Relaxed structures from a DFT study of one Mo atom on free-standing monolayer 1H-WSe2 with two neighbouring Se vacancies in the upper face

They can include metastable forms and reference structures, such as a clean host or a free molecule. Learned potentials proposed many of the starting structures, and made any amorphous part.

A slab (MoSe52W27), relaxed in r2SCAN+rVV10:
80
Lattice="14.8463 8.5715 0 -14.8463 8.5715 0 0 0 17" pbc="T T F"
Se -0.833 1.491 6.623
Se 0.881 15.663 6.662
Se -2.562 15.652 6.768
Se 0.834 4.383 6.873
Se -10.697 7.142 6.942
Se 10.741 10.017 6.934
Se -0.791 12.844 6.915
Se 2.512 12.811 6.904
Se 4.132 4.243 7.013
Se -5.755 4.294 7.005
Se -2.467 4.286 6.973
Se 5.785 7.116 7.029
Se 9.061 7.119 6.984
Se -7.423 7.155 7.042
Se -4.125 7.152 7.033
Se -0.831 7.191 6.981
Se 2.496 7.154 7.003
Se -12.375 9.909 6.952
Se -2.48 10.013 7.015
Se 0.835 10.001 6.986
Se 4.154 9.982 7
Se 7.453 9.986 7.008
Se -7.423 12.831 7.044
Se -4.108 12.844 7.008
Se 5.821 12.838 6.986
Se -9.097 10.001 7.056
Se -5.782 10 7.056
W 14.082 8.147 8.223
W 0.709 2.38 8.439
W -2.313 2.275 8.547
W -12.488 7.868 8.538
W 0.913 13.908 8.473
W 2.472 5.216 8.635
W -0.801 5.255 8.601
W 10.776 8.112 8.566
W -0.8 10.981 8.641
W 2.489 10.96 8.638
W 9.125 10.951 8.649
W 4.129 13.802 8.601
W -2.384 13.874 8.568
W 4.04 2.346 8.67
W -7.409 5.229 8.68
W -4.101 5.22 8.667
W 5.766 5.212 8.7
W -9.118 8.08 8.688
W -5.771 8.094 8.714
W -2.462 8.11 8.683
W 0.83 8.105 8.657
W 4.138 8.092 8.681
W 7.452 8.083 8.676
W -7.436 10.942 8.723
W 5.798 10.943 8.666
W -4.107 10.965 8.697
W -5.748 13.813 8.674
Mo -0.387 0.912 10.156
Se 0.783 4.199 10.223
Se 12.622 7.334 10.161
Se -0.702 13.005 10.22
Se -2.382 4.178 10.252
Se 4.07 4.247 10.34
Se -5.739 4.267 10.336
Se -10.848 7.089 10.298
Se -0.807 7.126 10.317
Se 2.469 7.12 10.319
Se 5.791 7.137 10.348
Se 9.164 7.166 10.3
Se -12.663 9.757 10.267
Se -2.432 10.037 10.344
Se 0.84 10.026 10.314
Se 4.129 10.017 10.329
Se 7.474 9.999 10.326
Se 10.87 9.977 10.256
Se -4.018 12.932 10.298
Se 2.442 12.944 10.251
Se 5.758 12.858 10.313
Se -7.451 7.131 10.356
Se -4.094 7.12 10.352
Se -9.152 9.981 10.356
Se -5.76 10.007 10.377
Se -7.403 12.864 10.364

A slab (MoSe52W27, net moment 2 μB), relaxed in r2SCAN+rVV10:
80
Lattice="14.8463 8.5715 0 -14.8463 8.5715 0 0 0 17" pbc="T T F"
Mo -2.437 13.842 5.95
Se 0.838 15.694 7.34
Se -0.849 1.491 7.357
Se 12.445 7.297 7.533
Se 2.464 1.434 7.591
Se -2.487 4.327 7.597
Se 0.852 4.3 7.608
Se -10.703 7.175 7.606
Se 10.724 10.061 7.612
Se -0.708 12.811 7.572
Se 2.528 12.834 7.581
Se -5.768 4.313 7.68
Se 4.132 4.269 7.724
Se 7.417 4.302 7.733
Se 2.503 7.137 7.699
Se 5.79 7.139 7.731
Se -7.419 7.173 7.7
Se -4.128 7.172 7.695
Se -0.811 7.172 7.662
Se 9.095 7.174 7.68
Se -9.089 10.031 7.723
Se -5.786 10.019 7.725
Se -2.471 10.01 7.674
Se 0.858 9.981 7.666
Se 4.154 9.991 7.695
Se 7.442 10.009 7.695
Se -4.159 12.856 7.671
Se 5.815 12.86 7.665
W 14.253 8.243 9.031
W 0.911 13.933 9.144
W 0.667 2.31 9.162
W -2.351 2.386 9.173
W -12.533 8.009 9.156
W -2.362 13.896 9.222
W -4.102 5.244 9.332
W -0.816 5.225 9.276
W 2.465 5.216 9.35
W -9.101 8.11 9.345
W -2.457 8.114 9.345
W 0.842 8.096 9.344
W 10.808 8.166 9.273
W -0.793 10.961 9.309
W 2.486 10.98 9.319
W 9.11 10.98 9.335
W 4.121 13.834 9.27
W 4.049 2.347 9.36
W 5.771 5.236 9.4
W -7.413 5.259 9.351
W 9.1 5.289 9.361
W -5.771 8.111 9.377
W 4.135 8.101 9.379
W 7.464 8.114 9.369
W -7.43 10.971 9.396
W -4.092 10.972 9.357
W 5.794 10.97 9.354
Se 12.701 7.335 10.801
Se 2.158 1.253 10.897
Se -2.4 4.208 10.935
Se 0.757 4.151 10.922
Se -10.884 7.166 10.913
Se 10.893 10.041 10.926
Se -3.995 12.956 10.946
Se -0.708 13 10.868
Se 2.439 12.976 10.923
Se 4.076 4.245 11.039
Se -5.746 4.301 11.01
Se 7.458 4.318 11.05
Se -4.095 7.141 11.017
Se -0.811 7.111 10.985
Se 2.466 7.123 11.025
Se -7.451 7.158 11.025
Se 5.8 7.162 11.045
Se 9.192 7.209 10.999
Se -9.135 9.993 11.033
Se -5.747 10.028 11.04
Se -2.428 10.037 11.01
Se 0.841 10.028 10.993
Se 4.123 10.04 11.016
Se 7.469 10.03 11.02
Se 5.748 12.9 10.989

A slab (MoSe52W27, net moment 4 μB), relaxed in r2SCAN+rVV10:
80
Lattice="14.8463 8.5715 0 -14.8463 8.5715 0 0 0 17" pbc="T T F"
Mo 0.946 0.552 5.631
Se -0.859 1.411 7.68
Se 0.79 15.697 7.68
Se 2.47 1.428 7.887
Se -2.506 4.274 7.941
Se 0.825 4.273 7.92
Se -10.735 7.152 7.92
Se 12.386 7.153 7.86
Se 10.725 10.023 7.947
Se 2.447 12.839 7.941
Se -0.805 12.852 7.947
Se -5.788 4.289 8.003
Se 4.129 4.268 8.028
Se 2.478 7.128 8.017
Se 5.779 7.131 8.047
Se 9.087 7.149 8.019
Se -7.436 7.156 8.017
Se -4.139 7.154 8.018
Se -0.836 7.153 7.989
Se -9.087 10.016 8.028
Se -5.783 10.014 8.047
Se -2.482 10.01 8.02
Se 0.818 9.989 8.002
Se 4.124 9.984 8.019
Se 7.426 9.992 8.02
Se 5.775 12.845 7.989
Se -4.114 12.87 8.019
Se 7.425 4.289 8.051
W 14.116 8.152 9.373
W -2.361 2.316 9.524
W 0.698 2.258 9.463
W -12.543 8.049 9.463
W 0.823 13.944 9.524
W -0.835 5.197 9.599
W 10.816 8.129 9.61
W 4.081 13.824 9.599
W -2.401 13.877 9.61
W 4.058 2.344 9.675
W -7.44 5.241 9.667
W -4.126 5.222 9.656
W 2.45 5.194 9.655
W 5.764 5.225 9.711
W 9.099 5.255 9.694
W -9.124 8.1 9.655
W -5.787 8.096 9.695
W -2.475 8.094 9.677
W 0.817 8.082 9.667
W 4.116 8.086 9.695
W 7.445 8.099 9.696
W -7.442 10.954 9.711
W -4.112 10.973 9.696
W -0.812 10.974 9.661
W 2.458 10.962 9.656
W 5.771 10.956 9.677
W 9.096 10.955 9.661
Se 2.195 1.269 11.219
Se 0.75 4.112 11.222
Se -10.911 7.168 11.222
Se 12.647 7.304 11.206
Se -2.424 4.179 11.252
Se 4.068 4.239 11.348
Se -5.773 4.283 11.328
Se -7.477 7.144 11.336
Se -4.119 7.12 11.341
Se -0.827 7.083 11.309
Se 2.447 7.099 11.336
Se 9.17 7.186 11.323
Se -9.142 9.978 11.348
Se -2.451 10.017 11.343
Se 0.821 10.005 11.328
Se 4.105 10.019 11.341
Se 7.447 10.015 11.343
Se 10.869 10.011 11.263
Se -4.04 12.923 11.323
Se 5.719 12.888 11.309
Se -0.744 12.982 11.263
Se 2.405 12.958 11.252
Se 7.437 4.296 11.369
Se 5.779 7.145 11.363
Se -5.771 10.007 11.363

A slab (MoSe52W27), relaxed in r2SCAN+rVV10:
80
Lattice="14.8463 8.5715 0 -14.8463 8.5715 0 0 0 17" pbc="T T F"
Se 0.872 15.66 6.623
Se -0.844 1.487 6.662
Se -2.575 15.653 6.768
Se -2.498 4.324 6.904
Se 0.834 4.292 6.942
Se -10.636 7.086 6.873
Se 10.726 10.019 6.914
Se -0.803 12.849 6.934
Se 2.392 1.455 6.952
Se -5.77 4.277 6.986
Se 7.399 4.282 7.044
Se -7.405 7.139 7.003
Se 2.483 7.12 7.042
Se 9.067 7.147 7.008
Se -4.127 7.162 7
Se -0.821 7.177 6.986
Se -9.108 10.012 7.013
Se -5.794 10.007 7.029
Se -2.474 10.016 7.007
Se 0.839 9.995 7.005
Se 4.129 9.978 7.033
Se 7.429 9.973 7.015
Se -4.153 12.842 6.984
Se 2.476 12.847 6.973
Se 5.809 12.812 6.981
Se 4.111 4.247 7.056
Se 5.767 7.119 7.056
W -0.752 16.677 8.223
W -12.434 7.979 8.439
W -2.347 2.391 8.473
W 0.568 2.378 8.538
W 0.811 13.986 8.547
W -4.112 5.231 8.638
W -0.831 5.229 8.6
W -9.096 8.088 8.635
W 10.821 8.125 8.568
W 9.108 10.943 8.641
W -0.802 10.982 8.649
W -2.435 13.831 8.566
W 4.148 13.805 8.601
W -7.415 5.222 8.657
W 2.436 5.19 8.688
W 5.755 5.215 8.723
W -5.771 8.092 8.681
W -2.473 8.105 8.666
W 0.822 8.096 8.679
W 4.121 8.082 8.714
W 7.44 8.087 8.697
W -10.797 10.881 8.67
W -7.452 10.942 8.7
W 5.79 10.939 8.683
W -4.123 10.967 8.675
W 2.468 10.965 8.667
W -5.76 13.814 8.674
Se -10.821 7.134 10.223
Se 10.909 10.016 10.22
Se -2.187 15.819 10.161
Mo 0.594 16.336 10.156
Se 2.116 1.282 10.267
Se -2.418 4.197 10.25
Se 0.713 4.187 10.298
Se -5.746 4.269 10.314
Se -7.448 7.133 10.319
Se -4.109 7.122 10.329
Se -0.835 7.112 10.312
Se 9.188 7.181 10.298
Se -9.136 9.957 10.34
Se -5.773 10.001 10.348
Se -2.452 10.028 10.326
Se 0.823 10.023 10.335
Se 7.474 10.002 10.343
Se -4.061 12.908 10.3
Se 5.766 12.865 10.317
Se -0.773 12.979 10.256
Se 2.425 12.975 10.252
Se 4.066 4.21 10.356
Se 2.448 7.108 10.356
Se 5.784 7.135 10.377
Se 4.117 10.021 10.352
Se -7.41 12.855 10.364

A slab (MoSe52W27, net moment 2 μB), relaxed in r2SCAN+rVV10:
80
Lattice="14.8463 8.5715 0 -14.8463 8.5715 0 0 0 17" pbc="T T F"
Se -0.858 1.501 6.615
Se 0.871 15.645 6.666
Se -2.594 15.632 6.776
Se 0.814 4.392 6.862
Se -10.698 7.12 6.939
Se -12.385 9.88 6.94
Se 10.721 9.997 6.939
Se -0.809 12.838 6.924
Se 2.505 12.791 6.903
Se 4.113 4.227 7.017
Se -5.768 4.28 7.011
Se -2.485 4.288 6.974
Se -7.436 7.141 7.047
Se -4.143 7.146 7.039
Se 2.479 7.147 7.006
Se 5.766 7.099 7.036
Se 9.039 7.101 6.994
Se -0.849 7.189 6.985
Se -2.499 10.006 7.022
Se 0.818 9.994 6.991
Se 4.14 9.967 7.005
Se 7.438 9.968 7.015
Se -4.132 12.829 7.016
Se 5.812 12.819 6.989
Se -9.119 9.987 7.062
Se -5.803 9.988 7.065
Se -7.444 12.815 7.052
Mo 14.065 8.152 8.21
W 0.71 2.38 8.413
W -12.489 7.834 8.528
W 0.92 13.893 8.474
W -2.336 2.271 8.553
W 2.454 5.206 8.633
W -0.819 5.252 8.601
W 10.754 8.096 8.575
W 2.476 10.947 8.643
W -0.817 10.971 8.647
W 4.12 13.784 8.602
W -2.413 13.86 8.578
W 4.01 2.327 8.67
W -7.422 5.214 8.685
W -4.117 5.213 8.672
W 5.745 5.195 8.707
W -9.133 8.064 8.693
W -5.789 8.082 8.721
W -2.48 8.104 8.689
W 0.814 8.097 8.661
W 4.122 8.079 8.687
W 7.431 8.066 8.684
W -7.459 10.927 8.732
W 5.784 10.927 8.671
W 9.111 10.936 8.656
W -4.128 10.952 8.706
W -5.77 13.795 8.684
W -0.453 0.943 10.105
Se 0.766 4.187 10.216
Se 12.602 7.314 10.157
Se -0.711 12.999 10.217
Se -2.399 4.178 10.256
Se 4.044 4.228 10.342
Se -5.753 4.254 10.341
Se -10.861 7.069 10.302
Se -0.823 7.119 10.32
Se 2.451 7.107 10.322
Se 9.141 7.15 10.309
Se -12.715 9.718 10.267
Se 0.824 10.017 10.319
Se 4.114 10.003 10.334
Se 7.457 9.984 10.333
Se 10.847 9.962 10.264
Se 5.746 12.842 10.317
Se -4.041 12.915 10.309
Se 2.435 12.93 10.257
Se -7.468 7.117 10.363
Se -4.111 7.112 10.359
Se 5.769 7.12 10.356
Se -9.182 9.966 10.359
Se -5.782 9.993 10.386
Se -2.449 10.029 10.351
Se -7.427 12.848 10.373

A slab (MoSe52W27), relaxed in r2SCAN+rVV10:
80
Lattice="14.8463 8.5715 0 -14.8463 8.5715 0 0 0 17" pbc="T T F"
Se -0.933 1.879 6.489
Se 1.16 15.396 6.488
Se 12.248 7.072 6.871
Se 0.833 4.402 7.002
Se -10.617 7.093 7.001
Se 2.37 1.369 7.059
Se -5.784 4.3 7.142
Se -2.556 4.401 7.057
Se 9.055 7.139 7.136
Se -0.844 7.212 7.124
Se 0.832 9.985 7.142
Se 10.707 10.036 7.058
Se 2.533 12.73 7.057
Se -4.137 12.845 7.136
Se -0.802 12.827 7.059
Se 5.824 12.806 7.124
Se 4.101 4.24 7.163
Se 7.401 4.274 7.192
Se 2.485 7.148 7.167
Se 5.769 7.109 7.192
Se -7.414 7.15 7.167
Se -4.153 7.191 7.168
Se -9.124 10.004 7.163
Se -5.806 10.014 7.192
Se -2.494 10.022 7.157
Se 4.15 9.952 7.168
Se 7.432 9.973 7.158
Mo 14.329 8.273 7.416
W -2.347 2.429 8.586
W 0.545 2.453 8.562
W -12.45 7.818 8.562
W 0.929 13.898 8.586
W -0.841 5.257 8.719
W 10.791 8.133 8.704
W 4.132 13.788 8.719
W -2.408 13.852 8.704
W 3.994 2.306 8.77
W -7.425 5.231 8.816
W 2.431 5.204 8.79
W -4.142 5.262 8.805
W 9.093 5.25 8.818
W -9.125 8.076 8.79
W -2.486 8.124 8.826
W 0.817 8.098 8.817
W 7.442 8.08 8.833
W 2.485 10.926 8.806
W 5.792 10.929 8.826
W -4.128 10.978 8.833
W -0.806 10.973 8.786
W 9.1 10.96 8.786
W 5.74 5.203 8.853
W -5.791 8.11 8.852
W 4.127 8.074 8.853
W -7.471 10.942 8.853
W 14.693 8.482 9.613
Se 2.046 1.182 10.283
Se 10.91 10.028 10.335
Se -0.707 13.006 10.335
Se -2.421 4.211 10.375
Se 0.719 4.177 10.377
Se -10.87 7.107 10.377
Se 9.182 7.185 10.441
Se 12.586 7.267 10.371
Se -4.034 12.932 10.441
Se 2.436 12.942 10.375
Se 4.03 4.193 10.468
Se -5.764 4.273 10.478
Se 7.428 4.289 10.501
Se -7.476 7.141 10.484
Se -4.122 7.146 10.5
Se -0.837 7.117 10.455
Se 2.446 7.099 10.484
Se 5.784 7.118 10.512
Se -9.2 9.966 10.468
Se -5.791 10.023 10.512
Se -2.453 10.047 10.484
Se 0.818 10.016 10.478
Se 4.127 10.001 10.5
Se 7.474 9.996 10.484
Se 5.744 12.861 10.455

A slab (MoSe52W27, net moment 2 μB), relaxed in r2SCAN+rVV10:
80
Lattice="14.8463 8.5715 0 -14.8463 8.5715 0 0 0 17" pbc="T T F"
Se -0.519 1.679 5.686
Mo -1.439 1.016 7.664
Se 0.831 15.66 7.668
Se 12.414 7.191 7.804
Se 10.791 10.012 7.849
Se 2.34 1.413 7.866
Se 0.755 4.177 7.922
Se -2.502 4.318 7.93
Se -10.726 7.156 7.87
Se 2.471 12.825 7.885
Se 5.787 12.847 7.937
Se -0.786 12.851 7.911
Se 4.09 4.244 7.982
Se -5.766 4.306 7.968
Se 7.417 4.287 7.992
Se -0.835 7.149 7.966
Se 2.458 7.092 7.971
Se 5.775 7.121 7.986
Se 9.095 7.149 7.96
Se -7.432 7.162 7.97
Se -4.136 7.165 7.989
Se -9.13 10.014 7.98
Se -5.792 10.021 7.996
Se -2.478 10.011 7.976
Se 0.824 9.983 7.958
Se 4.128 9.969 7.963
Se 7.454 10.001 7.966
Se -4.092 12.881 7.975
W -12.52 8.012 9.436
W 0.518 2.158 9.455
W 0.871 13.912 9.489
W -0.598 16.616 9.467
W 4.002 2.324 9.621
W -2.394 2.439 9.573
W -7.433 5.245 9.621
W -4.127 5.249 9.648
W -0.843 5.207 9.599
W 2.42 5.161 9.621
W 9.102 5.259 9.634
W -9.125 8.094 9.608
W -2.474 8.108 9.647
W 0.822 8.081 9.628
W 4.111 8.069 9.636
W 7.452 8.097 9.63
W 10.819 8.141 9.562
W 5.78 10.949 9.616
W -4.113 10.978 9.645
W -0.806 10.972 9.618
W 2.472 10.955 9.607
W 9.133 10.965 9.617
W 4.092 13.823 9.551
W -2.376 13.886 9.582
W 5.75 5.214 9.65
W -5.793 8.11 9.652
W -7.461 10.955 9.653
Se 2.128 1.241 11.18
Se 0.725 4.063 11.198
Se -10.888 7.154 11.192
Se 10.855 10.015 11.249
Se 2.439 12.938 11.22
Se -0.731 12.969 11.225
Se -2.239 15.848 11.202
Se 4.054 4.22 11.292
Se -5.781 4.28 11.292
Se -2.432 4.294 11.314
Se 7.429 4.298 11.306
Se -7.477 7.148 11.292
Se -0.818 7.113 11.285
Se 2.447 7.081 11.289
Se 5.781 7.137 11.297
Se -4.131 7.159 11.313
Se 9.166 7.186 11.262
Se -9.169 9.981 11.289
Se -5.787 10.025 11.311
Se -2.455 10.032 11.303
Se 0.834 10.005 11.284
Se 4.12 10.001 11.281
Se 7.462 10.018 11.276
Se -4.037 12.926 11.27
Se 5.729 12.876 11.255

A slab (MoSe52W27, net moment 2 μB), relaxed in r2SCAN+rVV10:
80
Lattice="14.8463 8.5715 0 -14.8463 8.5715 0 0 0 17" pbc="T T F"
Se 0.866 15.653 6.615
Se -0.868 1.506 6.666
Se 12.235 7.084 6.776
Se 2.359 1.482 6.939
Se -2.522 4.349 6.902
Se 0.811 4.322 6.938
Se -10.642 7.084 6.862
Se 10.708 10.027 6.923
Se -0.834 12.861 6.94
Se -5.788 4.287 6.991
Se -7.423 7.149 7.006
Se 2.461 7.137 7.047
Se -4.15 7.178 7.005
Se -0.844 7.199 6.989
Se 9.038 7.154 7.015
Se -9.134 10.024 7.017
Se -5.82 10.019 7.036
Se -2.5 10.033 7.016
Se 0.817 10.012 7.012
Se 4.111 9.986 7.039
Se 7.41 9.98 7.021
Se 2.466 12.85 6.974
Se 5.796 12.817 6.984
Se -4.182 12.852 6.994
Se 4.085 4.257 7.062
Se 7.371 4.293 7.052
Se 5.743 7.127 7.064
Mo -0.759 16.678 8.211
W -12.435 8.002 8.412
W -2.36 2.425 8.473
W 0.535 2.413 8.527
W -4.133 5.246 8.642
W -0.854 5.251 8.602
W -9.117 8.097 8.633
W 10.791 8.128 8.577
W 9.087 10.953 8.646
W -2.464 13.841 8.575
W 4.132 13.812 8.601
W 0.793 13.987 8.553
W -7.432 5.232 8.661
W 2.411 5.206 8.692
W 5.728 5.224 8.731
W 9.056 5.252 8.684
W -5.795 8.105 8.687
W -2.496 8.12 8.672
W 0.799 8.112 8.685
W 4.099 8.092 8.721
W 7.415 8.097 8.706
W -10.831 10.885 8.669
W 5.773 10.948 8.689
W -7.48 10.953 8.707
W -4.151 10.977 8.685
W -0.826 10.998 8.656
W 2.451 10.975 8.672
W 0.586 16.281 10.105
Se -10.844 7.146 10.216
Se 10.896 10.032 10.217
Se -2.219 15.833 10.157
Se 2.054 1.276 10.266
Se -2.437 4.219 10.257
Se 0.686 4.206 10.301
Se -5.765 4.28 10.319
Se -7.472 7.144 10.322
Se -4.132 7.136 10.335
Se -0.858 7.129 10.318
Se 9.158 7.19 10.309
Se -9.168 9.964 10.342
Se -2.477 10.041 10.333
Se 0.802 10.037 10.341
Se -4.09 12.917 10.309
Se 5.748 12.875 10.32
Se -0.801 12.989 10.265
Se 2.413 12.98 10.256
Se 4.035 4.213 10.359
Se 7.407 4.291 10.373
Se 2.424 7.121 10.363
Se 5.758 7.144 10.385
Se -5.801 10.012 10.356
Se 4.098 10.031 10.359
Se 7.455 10.012 10.351

A slab (MoSe52W27, net moment 4 μB), relaxed in r2SCAN+rVV10:
80
Lattice="14.8463 8.5715 0 -14.8463 8.5715 0 0 0 17" pbc="T T F"
Mo 13.963 8.062 5.743
Se -0.84 1.485 7.534
Se 0.865 15.674 7.535
Se 12.337 7.123 7.699
Se 2.478 1.431 7.787
Se -2.489 4.289 7.819
Se 0.858 4.277 7.816
Se -10.714 7.177 7.816
Se 10.731 10.033 7.82
Se -0.792 12.849 7.82
Se 2.47 12.843 7.819
Se -5.776 4.296 7.889
Se 4.14 4.271 7.92
Se 7.429 4.29 7.938
Se 2.492 7.135 7.908
Se 5.784 7.135 7.937
Se -7.422 7.162 7.908
Se -4.127 7.159 7.907
Se -0.819 7.158 7.877
Se 9.078 7.15 7.9
Se -9.078 10.022 7.92
Se -5.776 10.014 7.937
Se -2.472 10.01 7.905
Se 0.832 9.994 7.889
Se 4.136 9.99 7.907
Se 7.432 9.998 7.905
Se -4.116 12.858 7.9
Se 5.789 12.856 7.877
W 14.089 8.135 9.193
W -2.342 2.32 9.389
W 0.7 2.278 9.359
W -12.524 8.04 9.359
W 0.837 13.955 9.389
W -4.109 5.225 9.54
W -0.813 5.199 9.485
W 10.819 8.131 9.482
W -0.803 10.98 9.542
W 2.47 10.973 9.54
W 9.107 10.958 9.542
W 4.096 13.84 9.485
W -2.396 13.876 9.482
W 4.066 2.348 9.556
W -7.426 5.247 9.558
W 2.467 5.206 9.551
W 5.774 5.229 9.602
W 9.106 5.258 9.574
W -9.105 8.106 9.551
W -5.774 8.098 9.587
W -2.461 8.098 9.564
W 0.83 8.089 9.558
W 4.126 8.094 9.587
W 7.45 8.105 9.581
W -7.432 10.958 9.602
W -4.103 10.971 9.582
W 5.782 10.964 9.564
Se 2.197 1.269 11.1
Se 0.765 4.123 11.12
Se -2.404 4.171 11.13
Se -10.894 7.173 11.121
Se 12.652 7.305 11.061
Se 10.887 10.008 11.136
Se -0.736 12.997 11.136
Se 2.41 12.977 11.13
Se 4.082 4.241 11.239
Se -5.755 4.284 11.214
Se -7.459 7.147 11.231
Se -4.102 7.121 11.228
Se -0.814 7.087 11.196
Se 2.459 7.111 11.231
Se 9.181 7.191 11.202
Se -9.133 9.987 11.239
Se -2.438 10.022 11.228
Se 0.832 10.018 11.214
Se 4.115 10.031 11.228
Se 7.46 10.021 11.228
Se -4.028 12.928 11.202
Se 5.73 12.896 11.196
Se 7.451 4.302 11.257
Se 5.79 7.151 11.254
Se -5.759 10.011 11.254

A slab (MoSe52W27, net moment 2 μB), relaxed in r2SCAN+rVV10:
80
Lattice="14.8463 8.5715 0 -14.8463 8.5715 0 0 0 17" pbc="T T F"
Se -0.769 1.679 6.54
Se -2.685 15.537 6.718
Se 2.474 1.479 6.945
Se -2.497 4.404 6.89
Se -10.605 7.092 6.902
Se -5.751 4.287 7.015
Se 0.877 4.348 6.975
Se 8.961 7.081 7.014
Se -0.814 7.205 7.038
Se 7.436 9.965 7.046
Se 10.74 9.978 6.977
Se -0.814 12.838 7.013
Se 2.521 12.821 6.961
Se 5.823 12.82 7.036
Se 4.136 4.246 7.119
Se 2.489 7.131 7.089
Se 5.747 7.101 7.12
Se -7.371 7.156 7.054
Se -4.117 7.198 7.067
Se -9.08 10.017 7.099
Se -5.777 10.026 7.122
Se -2.473 10.028 7.097
Se 0.84 10.001 7.075
Se 4.145 9.96 7.071
Se -7.448 12.833 7.129
Se -4.139 12.834 7.119
Se 0.698 15.798 7.107
W 13.395 8.517 8.146
W 0.67 2.374 8.502
W -2.285 2.498 8.469
W -12.241 8.098 8.513
W -0.826 5.242 8.629
W 10.677 7.958 8.605
W 0.869 13.783 8.613
W 4.136 13.809 8.641
W -7.383 5.235 8.697
W -4.097 5.246 8.675
W 2.463 5.205 8.739
W -9.06 8.073 8.696
W -2.457 8.113 8.74
W 0.834 8.094 8.737
W 7.424 8.078 8.746
W -10.8 10.884 8.74
W 5.803 10.925 8.718
W -0.799 10.981 8.738
W 2.504 10.962 8.709
W 9.108 10.95 8.663
W -2.412 13.88 8.681
W 5.757 5.206 8.8
W 9.053 5.252 8.764
W -5.76 8.105 8.757
W 4.114 8.08 8.769
W -7.441 10.941 8.796
W -4.111 10.961 8.787
Mo 0.324 16.176 9.58
Se 10.925 9.99 10.166
Se 2.066 1.225 10.331
Se -2.41 4.217 10.295
Se 0.726 4.157 10.295
Se -5.724 4.261 10.348
Se -10.773 7.135 10.302
Se 12.521 7.322 10.3
Se 2.488 12.924 10.336
Se 5.783 12.865 10.337
Se 4.063 4.207 10.43
Se -7.424 7.12 10.387
Se -4.096 7.117 10.391
Se -0.815 7.1 10.369
Se 2.451 7.106 10.42
Se 5.77 7.14 10.436
Se 9.098 7.167 10.411
Se -9.139 9.942 10.411
Se -5.767 9.996 10.449
Se -2.432 10.017 10.425
Se 0.857 10.016 10.391
Se 4.141 10.016 10.401
Se 7.491 10.012 10.378
Se -4.057 12.928 10.394
Se -0.755 12.965 10.363
Se -7.421 12.847 10.46

A slab (MoSe52W27, net moment 2 μB), relaxed in r2SCAN+rVV10:
80
Lattice="14.8463 8.5715 0 -14.8463 8.5715 0 0 0 17" pbc="T T F"
Se -0.918 1.616 6.608
Se -2.538 4.585 6.631
Se 2.426 1.434 6.821
Se 0.844 4.34 6.797
Se -10.649 7.107 6.845
Se 2.557 12.774 6.845
Se 0.858 15.622 6.813
Se -5.803 4.3 6.889
Se 2.499 7.147 6.923
Se 9.021 7.121 6.934
Se -7.418 7.168 6.92
Se -4.171 7.271 6.882
Se -0.811 7.261 6.856
Se 0.857 10.022 6.924
Se 10.653 9.988 6.851
Se -2.487 10.061 6.922
Se -0.825 12.834 6.891
Se 5.803 12.825 6.934
Se 4.122 4.261 6.955
Se 7.414 4.298 6.994
Se 5.774 7.125 6.989
Se 12.384 7.24 7.025
Se -9.105 10.013 6.957
Se 4.165 9.964 6.954
Se 7.434 9.987 6.963
Se -5.803 10.067 6.955
Se -4.1 12.919 6.983
W -2.496 2.737 8.25
W 0.679 2.393 8.367
W -0.853 5.295 8.436
W -12.363 8.047 8.443
W -4.138 5.33 8.495
W 0.914 13.697 8.497
W 4.02 2.333 8.586
W 2.434 5.223 8.565
W 5.745 5.221 8.65
W -7.41 5.258 8.582
W 10.628 8.015 8.62
W -9.078 8.087 8.581
W -5.796 8.146 8.596
W -2.483 8.144 8.554
W 0.84 8.111 8.569
W 4.117 8.078 8.632
W 7.434 8.088 8.65
W 2.519 10.94 8.599
W 5.798 10.936 8.625
W -7.461 10.962 8.639
W -4.126 10.988 8.617
W -0.804 10.957 8.591
W 9.121 10.973 8.561
W -2.391 13.817 8.635
W 4.124 13.797 8.552
W 9.072 5.268 8.658
Mo 13.19 9.011 8.697
W 0.034 16.046 9.075
Se 0.69 4.201 10.121
Se -2.462 4.367 10.12
Se 11.017 10.052 10.121
Se 2.159 1.333 10.154
Se -5.719 4.317 10.213
Se -10.81 7.146 10.199
Se -0.83 7.138 10.183
Se -4.125 7.18 10.22
Se 2.506 12.876 10.25
Se 5.782 12.879 10.246
Se 4.034 4.232 10.263
Se 7.403 4.281 10.313
Se 2.434 7.104 10.261
Se 5.755 7.133 10.308
Se -7.435 7.155 10.261
Se -9.161 9.978 10.266
Se -5.786 10.026 10.287
Se -2.461 10.012 10.256
Se 0.846 9.992 10.253
Se 4.142 9.989 10.292
Se 7.499 10.03 10.279
Se -4.079 12.88 10.289
Se -0.72 12.861 10.26
Se 9.054 7.147 10.359
Se -2.371 15.695 10.392
